Relaxed structures: amorphous C60Si19N16B5 at 3.125 g/cm³

A learned potential made each cell by melting and quenching, and DFT then relaxed it at 0 K.

A cell of the glass, at a fixed density (B5C59N15Si19), relaxed in r2SCAN+rVV10:
98
Lattice="9.285 0 0 0 9.285 0 0 0 9.285" pbc="T T T"
B 5.887 0.213 0.206
Si 1.22 9.132 0.217
C 8.258 4.337 0.44
N 2.196 7.797 0.75
C 7.056 3.884 1.176
Si 1.195 6.326 1.189
N 3.527 1.339 1.282
C 9.096 1.81 1.295
C 6.505 6.207 1.315
C 7.937 6.508 1.295
Si 2.229 2.433 1.425
C 6.118 4.886 1.446
C 5.617 7.265 1.425
C 6.266 8.609 1.402
C 8.883 5.315 1.508
C 4.26 6.95 1.645
C 0.994 1.061 1.658
C 6.917 2.689 1.826
C 3.184 8.018 1.823
C 3.884 5.602 1.875
C 7.963 1.76 1.99
C 4.858 4.558 1.965
B 3.713 0.199 2.11
C 2.466 5.299 2.159
C 8.291 7.597 2.238
C 7.409 8.688 2.234
C 0.329 7.515 2.54
C 5.801 2.365 2.644
C 2.154 3.88 2.604
C 4.722 3.306 2.653
C 9.004 4.666 2.904
C 1.149 0.598 3.024
C 7.545 0.701 2.956
C 0.789 3.737 3.129
C 6.156 1.09 3.241
C 2.474 7.769 3.224
B 3.367 3.046 3.305
B 2.241 6.25 3.39
C 1.125 8.451 3.362
C 3.974 0.332 3.668
C 7.978 4.673 3.908
C 3.176 1.67 4.008
C 5.439 0.184 4.108
C 1.68 1.443 4.17
C 3.39 8.308 4.213
C 0.826 2.776 4.26
C 6.888 5.566 4.301
C 5.684 7.824 4.306
C 6.864 7.054 4.432
C 7.724 3.389 4.546
C 4.401 7.27 4.46
Si 8.417 0.62 4.701
C 0.609 8.667 4.841
C 5.951 4.695 4.933
C 2.374 5.808 4.87
C 3.866 6.058 4.935
C 8.797 2.472 4.975
C 6.477 3.388 5.129
Si 1.759 4.069 5.231
C 1.466 0.554 5.426
Si 3.951 2.978 5.395
C 4.627 4.92 5.438
B 5.498 0.82 5.581
C 0.348 7.498 5.668
C 1.119 6.314 5.766
C 5.677 2.355 5.852
Si 2.985 8.853 5.869
Si 7.827 7.528 5.961
C 0.515 5.033 6.056
N 7.523 0.012 6.152
N 4.489 0.22 6.42
C 8.795 2.967 6.424
N 2.446 2.944 6.538
C 8.846 4.348 6.741
Si 1.389 1.515 6.963
N 3.008 7.705 7.126
Si 4.932 5.343 7.304
C 7.282 6.723 7.534
C 5.791 6.865 7.514
Si 4.639 8.167 7.535
C 9.01 2.095 7.555
Si 2.041 6.425 7.599
Si 5.744 2.533 7.742
Si 7.977 0.613 7.78
N 6.127 4.192 7.864
N 3.282 5.235 7.935
Si 7.658 4.936 8
Si 2.903 3.617 8.13
N 2.086 0.709 8.272
N 4.193 2.561 8.405
N 6.585 1.219 8.593
N 0.724 6.353 8.672
Si 8.504 7.2 8.828
N 8.937 8.849 8.758
Si 3.627 1.044 8.904
N 4.641 9.025 8.966
Si 0.038 2.965 9.187
N 1.73 3.278 9.274

A cell of the glass, at a fixed density (B5C59N15Si19), relaxed in r2SCAN+rVV10:
98
Lattice="9.285 0 0 0 9.285 0 0 0 9.285" pbc="T T T"
C 8.234 3.433 0.028
C 5.581 4.961 0.017
C 1.744 3.057 0.199
C 2.41 4.21 0.299
C 7.832 8.963 0.273
C 2.037 7.406 0.361
C 8.261 1.09 0.484
C 4.366 1.142 0.599
C 2.135 8.895 0.561
C 6.368 8.737 0.709
C 0.355 1.188 0.939
C 8.979 8.124 0.914
C 0.052 5.22 0.962
C 6.015 7.316 1.054
C 8.468 4.167 1.188
C 3.208 0.41 1.268
C 4.521 2.376 1.315
C 7.131 6.352 1.335
C 1.319 2.323 1.432
C 0.799 9.122 1.442
Si 4.621 4.314 1.455
C 2.724 4.664 1.674
Si 2.13 6.416 1.857
C 8.424 7.084 1.879
C 0.294 6.114 2.103
C 5.868 8.379 2.109
C 2.5 1.482 2.204
C 7.471 4.075 2.255
C 6.748 5.259 2.333
C 3.683 2.317 2.478
Si 4.13 8.639 2.475
B 6.556 2.973 2.822
Si 1.226 3.796 2.801
N 3.276 7.197 2.834
C 5.412 5.115 2.96
N 6.464 1.567 3.122
Si 1.281 0.43 3.228
C 7.968 7.582 3.189
C 0.345 5.312 3.324
C 6.734 8.132 3.317
C 5.446 3.723 3.611
C 4.237 2.787 3.741
Si 4.209 6.192 3.841
N 4.211 0.223 3.895
B 5.208 1.276 3.985
N 9.077 0.794 4.074
C 8.791 7.327 4.339
Si 7.565 1.42 4.389
C 0.008 5.996 4.447
N 1.42 3.202 4.494
N 1.836 8.911 4.704
Si 3.053 3.545 4.966
N 3.476 5.206 5.005
Si 6.175 8.193 5.056
Si 0.174 8.766 5.14
N 7.781 2.915 5.21
N 4.62 7.332 5.163
Si 3.44 8.743 5.208
N 6.077 0.678 5.344
Si 6.198 3.653 5.329
Si 0.056 3.56 5.554
N 9.124 5.373 5.728
N 6.213 5.242 5.928
Si 4.578 5.866 6.338
C 5.074 2.574 6.536
Si 7.591 6.031 6.519
N 7.002 7.644 6.501
C 5.315 1.074 6.573
C 3.603 3.115 6.685
C 4.021 0.207 6.818
N 9.087 9.171 6.774
N 1.881 6.973 6.883
C 0.424 3.546 7.331
C 2.657 2.22 7.388
Si 1.163 5.347 7.353
C 3.889 4.383 7.509
C 2.949 0.92 7.569
Si 0.974 8.236 7.623
Si 7.579 8.85 7.587
C 6.172 0.791 7.822
C 5.763 3.04 7.758
C 4.704 7.064 7.879
B 4.604 8.54 7.926
C 1.337 2.602 8.081
C 8.51 4.035 8.102
C 5.138 4.154 8.244
C 8.043 5.534 8.235
C 6.61 2.091 8.291
C 2.761 4.93 8.331
Si 2.996 6.72 8.286
C 1.949 0.217 8.43
B 0.916 1.275 8.703
C 0.084 5.912 8.886
C 5.32 0.191 9.044
B 5.416 6.511 9.135
C 0.494 7.344 9.15
C 7.63 2.169 9.231
C 6.897 5.699 9.216

A cell of the glass, at a fixed density (B5C59N15Si19), relaxed in r2SCAN+rVV10:
98
Lattice="9.285 0 0 0 9.285 0 0 0 9.285" pbc="T T T"
C 0.211 0.704 0.145
C 6.611 2.712 0.054
N 9.283 6.942 0.099
C 4.825 0.043 0.184
Si 5.302 5.135 0.159
C 7.078 0.336 0.411
C 3.545 8.917 0.64
N 6.805 5.749 0.694
C 5.973 8.858 0.746
C 1.806 2.562 0.918
C 8.328 0.381 1.021
C 1.131 1.386 1.077
C 8.387 3.679 1.246
Si 2.619 5.045 1.288
N 4.289 4.946 1.522
C 6.291 2.625 1.577
Si 0.32 6.22 1.597
C 1.619 3.644 1.928
C 0.2 4.347 1.927
N 1.954 6.47 1.921
N 5.975 8.015 1.863
C 3.51 9.192 1.977
C 7.416 3.264 2.138
Si 6.826 6.576 2.154
C 8.802 0.402 2.361
C 0.814 0.898 2.365
C 5.235 2.148 2.394
N 8.432 6.877 2.593
C 4.662 0.639 2.688
C 5.842 9.014 2.797
C 2.505 8.908 2.933
Si 4.683 4.861 3.176
C 1.917 0.92 3.313
C 2.087 3.335 3.26
C 9.027 4.279 3.346
C 7.904 3.518 3.436
N 6.156 5.688 3.414
Si 2.429 7.174 3.401
C 2.649 2.071 3.458
C 6.718 0.235 3.678
C 8.199 0.184 3.675
C 4.964 2.97 3.696
N 3.522 5.941 3.981
Si 8.77 7.684 3.998
C 4.46 0.776 4.237
C 3.818 2.123 4.308
C 1.871 4.059 4.406
C 0.542 4.551 4.488
N 1.057 7.229 4.47
C 5.896 1.038 4.633
C 7.478 3.048 4.737
C 6.046 2.558 4.841
Si 6.708 5.787 5.02
Si 8.647 1.399 5.075
N 7.742 7.137 5.22
C 3.897 8.947 5.158
C 7.716 4.285 5.614
Si 3.672 5.49 5.626
C 3.234 2.463 5.658
C 2.642 3.86 5.669
C 9.145 4.637 5.685
B 6.208 0.215 5.845
Si 1.664 1.394 5.846
N 5.289 5.957 5.987
Si 1.577 7.677 5.995
C 2.604 9.096 5.954
C 5.515 2.829 6.206
C 7.616 0.461 6.305
C 4.956 8.745 6.318
Si 8.062 8.062 6.613
C 4.31 2.152 6.711
B 1.431 3.703 6.725
N 2.504 6.352 6.708
C 7.319 4.173 6.993
C 0.27 4.818 7.071
N 0.385 8.061 7.104
C 4.45 0.659 7.204
C 6.135 3.559 7.197
Si 5.493 7.162 7.187
C 1.373 2.375 7.436
B 3.094 9.196 7.435
B 7.56 1.339 7.484
B 1.58 5.364 7.523
N 7.093 7.301 7.739
C 8.3 4.549 8.002
Si 9.116 2.083 8.294
C 4.364 2.502 8.293
Si 3.1 6.632 8.402
C 5.085 1.071 8.495
C 5.525 3.493 8.542
N 4.732 6.48 8.537
C 6.583 1.339 8.668
Si 2.612 3.019 8.672
Si 7.884 6.202 8.749
C 2.364 4.977 8.796
Si 0.781 8.352 8.761
C 2.645 8.419 8.793
C 8.108 3.397 9.168

A cell of the glass, at a fixed density (B5C61N17Si19), relaxed in r2SCAN+rVV10:
102
Lattice="9.3907 0 0 0 9.3907 0 0 0 9.3907" pbc="T T T"
C 8.623 1.739 0.355
C 8.259 3.077 0.392
C 4.486 3.33 0.723
N 1.694 2.819 0.8
Si 5.273 4.944 0.801
C 7.532 5.817 0.906
C 0.388 8.509 0.945
C 3.626 0.529 1.053
Si 2.002 1.168 1.141
Si 1.463 7.011 1.111
C 7.001 7.229 1.057
C 8.092 0.822 1.227
C 7.4 3.449 1.405
Si 5.175 7.542 1.429
C 6.903 4.781 1.537
N 4.324 6.092 1.515
C 8.621 8.914 1.463
N 0.698 5.448 1.684
C 7.026 1.136 2.033
Si 1.427 3.938 2.047
C 6.793 2.487 2.217
C 7.684 8.086 2.203
B 4.343 0.445 2.364
N 2.4 7.292 2.51
Si 4.25 3.218 2.63
N 1.561 0.703 2.702
N 2.904 4.314 2.772
B 6.695 9.24 2.847
Si 3.386 5.952 2.914
C 5.189 8.665 2.856
Si 9.153 5.673 3.131
N 4.246 1.608 3.174
N 0.477 3.05 3.16
C 8.307 7.261 3.289
Si 1.784 8.549 3.448
Si 6.619 3.121 3.873
Si 1.326 1.79 3.953
N 5.136 3.886 3.995
N 7.883 4.525 4.058
C 0.12 8.018 4.054
C 7.373 0.267 4.266
N 4.303 6.362 4.284
Si 4.576 8.032 4.441
C 7.393 7.146 4.495
B 8.887 9.341 4.473
Si 9.185 3.562 4.607
C 0.912 5.751 4.641
Si 3.765 1.327 4.773
C 2.96 8.986 4.794
N 2.541 2.491 4.934
C 7.136 1.636 4.982
C 7.199 8.4 5.012
C 0.496 7.029 5.118
Si 4.867 5.048 5.2
C 0.2 1.065 5.253
C 8.515 2.152 5.495
Si 7.647 5.595 5.514
C 0.859 4.573 5.63
C 4.853 1.617 6.13
C 6.272 1.688 6.196
Si 2.451 3.657 6.171
C 2.654 8.585 6.176
N 6.256 4.98 6.253
C 4.939 8.218 6.26
N 3.668 4.856 6.368
C 0.134 7.259 6.436
C 7.266 8.444 6.423
C 0.762 0.788 6.583
C 9.176 4.943 6.653
C 3.701 8.021 6.881
C 8.421 2.466 6.999
C 8.446 8.026 7.014
C 1.674 9.187 7.004
C 6.057 8.363 7.056
C 4.151 1.796 7.325
C 6.923 2.225 7.278
C 0.363 6.134 7.364
C 0.044 1.489 7.527
C 8.822 3.838 7.53
N 2.998 2.573 7.555
B 6.106 4.506 7.68
Si 3.9 5.679 7.863
C 6.212 3.059 8.219
B 1.641 6.074 8.193
C 3.643 7.476 8.256
C 1.625 8.735 8.326
C 8.262 7.644 8.352
C 6.003 8.22 8.436
N 5.42 5.406 8.537
C 8.963 6.461 8.542
C 4.718 1.34 8.575
N 2.477 4.985 8.639
C 2.203 7.452 8.744
C 0.089 1.137 8.835
C 8.66 4.089 8.869
C 5.263 2.555 9.125
Si 2.874 3.389 9.114
C 7.129 7.896 9.118
C 4.712 8.209 9.112
C 0.88 0.037 9.288
C 4.328 0.214 9.308
C 8.491 5.46 9.326
